Relaxed structures: Fm-3m TiN(100) on I4/mmm Ba4Sb2O(001)

13 cells of TiN(100) on 4 of Ba4Sb2O(001), with [05-1] along [010]; the film is strained by −2.7% and −2.7% in the plane and +1.1% along its normal. The learned potential PET-MAD placed the film on the substrate, for up to three pairs of terminations. DFT then relaxed up to 6 Å on each side of the interface, with the rest of the substrate held and the rest of the film rigid, and the same atoms of each slab alone.

The strained slab of Fm-3m TiN(100) alone (78 N and 78 Ti atoms), relaxed in r2SCAN+rVV10:
156
Lattice="10.5025 0 0 0 10.5025 0 0 0 24" pbc="T T F"
N 1.904 0.429 6.609
N 5.943 1.237 6.609
N 9.983 2.045 6.609
N 3.52 2.853 6.609
N 7.559 3.661 6.609
N 1.096 4.469 6.609
N 5.135 5.277 6.609
N 9.175 6.085 6.609
N 2.712 6.893 6.609
N 6.751 7.7 6.609
N 0.288 8.508 6.609
N 4.328 9.316 6.609
N 8.367 10.124 6.609
Ti 10.387 0.026 6.807
Ti 3.924 0.834 6.807
Ti 7.963 1.641 6.807
Ti 1.5 2.449 6.807
Ti 5.539 3.257 6.807
Ti 9.579 4.065 6.807
Ti 3.116 4.873 6.807
Ti 7.155 5.681 6.807
Ti 0.692 6.489 6.807
Ti 4.731 7.297 6.807
Ti 8.771 8.104 6.807
Ti 2.308 8.912 6.807
Ti 6.347 9.72 6.807
N 10.387 0.026 8.795
Ti 1.904 0.43 8.837
N 3.924 0.834 8.795
Ti 5.943 1.238 8.837
N 7.963 1.641 8.795
Ti 9.983 2.045 8.837
N 1.5 2.449 8.795
Ti 3.52 2.853 8.837
N 5.539 3.257 8.795
Ti 7.559 3.661 8.837
N 9.579 4.065 8.795
Ti 1.096 4.469 8.837
N 3.116 4.873 8.795
Ti 5.135 5.277 8.837
N 7.155 5.681 8.795
Ti 9.175 6.085 8.837
N 0.692 6.489 8.795
Ti 2.712 6.893 8.837
N 4.731 7.297 8.795
Ti 6.751 7.701 8.837
N 8.771 8.104 8.795
Ti 0.288 8.508 8.837
N 2.308 8.912 8.795
Ti 4.328 9.316 8.837
N 6.347 9.72 8.795
Ti 8.367 10.124 8.837
Ti 10.386 0.025 10.895
Ti 3.923 0.833 10.895
Ti 7.963 1.641 10.895
Ti 1.5 2.449 10.895
Ti 5.539 3.257 10.895
Ti 9.579 4.065 10.895
Ti 3.115 4.873 10.895
Ti 7.155 5.681 10.895
Ti 0.692 6.489 10.895
Ti 4.731 7.296 10.895
Ti 8.771 8.104 10.895
Ti 2.308 8.912 10.895
Ti 6.347 9.72 10.895
N 1.904 0.429 10.969
N 5.943 1.238 10.969
N 9.983 2.045 10.969
N 3.52 2.853 10.969
N 7.559 3.661 10.969
N 1.096 4.469 10.969
N 5.135 5.277 10.969
N 9.175 6.085 10.969
N 2.711 6.893 10.969
N 6.751 7.7 10.969
N 0.288 8.508 10.969
N 4.327 9.316 10.969
N 8.367 10.124 10.969
N 10.387 0.025 13.054
Ti 1.904 0.43 13.087
N 3.924 0.833 13.054
Ti 5.943 1.238 13.087
N 7.964 1.64 13.054
Ti 9.983 2.046 13.087
N 1.501 2.448 13.054
Ti 3.52 2.854 13.087
N 5.54 3.256 13.054
Ti 7.559 3.662 13.087
N 9.579 4.064 13.054
Ti 1.096 4.47 13.087
N 3.116 4.872 13.054
Ti 5.135 5.277 13.087
N 7.156 5.68 13.054
Ti 9.175 6.085 13.087
N 0.693 6.488 13.054
Ti 2.712 6.893 13.087
N 4.732 7.296 13.054
Ti 6.751 7.701 13.087
N 8.771 8.104 13.054
Ti 0.288 8.509 13.087
N 2.308 8.911 13.054
Ti 4.327 9.317 13.087
N 6.348 9.719 13.054
Ti 8.367 10.125 13.087
Ti 10.384 0.024 15.18
N 1.903 0.427 15.203
Ti 3.921 0.832 15.18
N 5.942 1.235 15.203
Ti 7.96 1.639 15.18
N 9.982 2.043 15.203
Ti 1.497 2.447 15.18
N 3.518 2.851 15.203
Ti 5.536 3.255 15.18
N 7.558 3.659 15.203
Ti 9.576 4.063 15.18
N 1.095 4.467 15.203
Ti 3.113 4.871 15.18
N 5.134 5.274 15.203
Ti 7.152 5.679 15.18
N 9.174 6.082 15.203
Ti 0.689 6.487 15.18
N 2.711 6.89 15.203
Ti 4.729 7.295 15.18
N 6.75 7.698 15.203
Ti 8.768 8.103 15.18
N 0.287 8.506 15.203
Ti 2.305 8.911 15.18
N 4.326 9.314 15.203
Ti 6.344 9.718 15.18
N 8.366 10.122 15.203
Ti 1.903 0.428 17.21
Ti 5.942 1.236 17.21
Ti 9.982 2.044 17.21
Ti 3.518 2.852 17.21
Ti 7.558 3.659 17.21
Ti 1.095 4.467 17.21
Ti 5.134 5.275 17.21
Ti 9.174 6.083 17.21
Ti 2.711 6.891 17.21
Ti 6.75 7.699 17.21
Ti 0.287 8.507 17.21
Ti 4.326 9.315 17.21
Ti 8.366 10.123 17.21
N 10.386 0.025 17.424
N 3.922 0.833 17.424
N 7.962 1.641 17.424
N 1.499 2.449 17.424
N 5.538 3.257 17.424
N 9.578 4.065 17.424
N 3.115 4.873 17.424
N 7.154 5.681 17.424
N 0.691 6.489 17.424
N 4.73 7.296 17.424
N 8.77 8.104 17.424
N 2.307 8.912 17.424
N 6.346 9.72 17.424
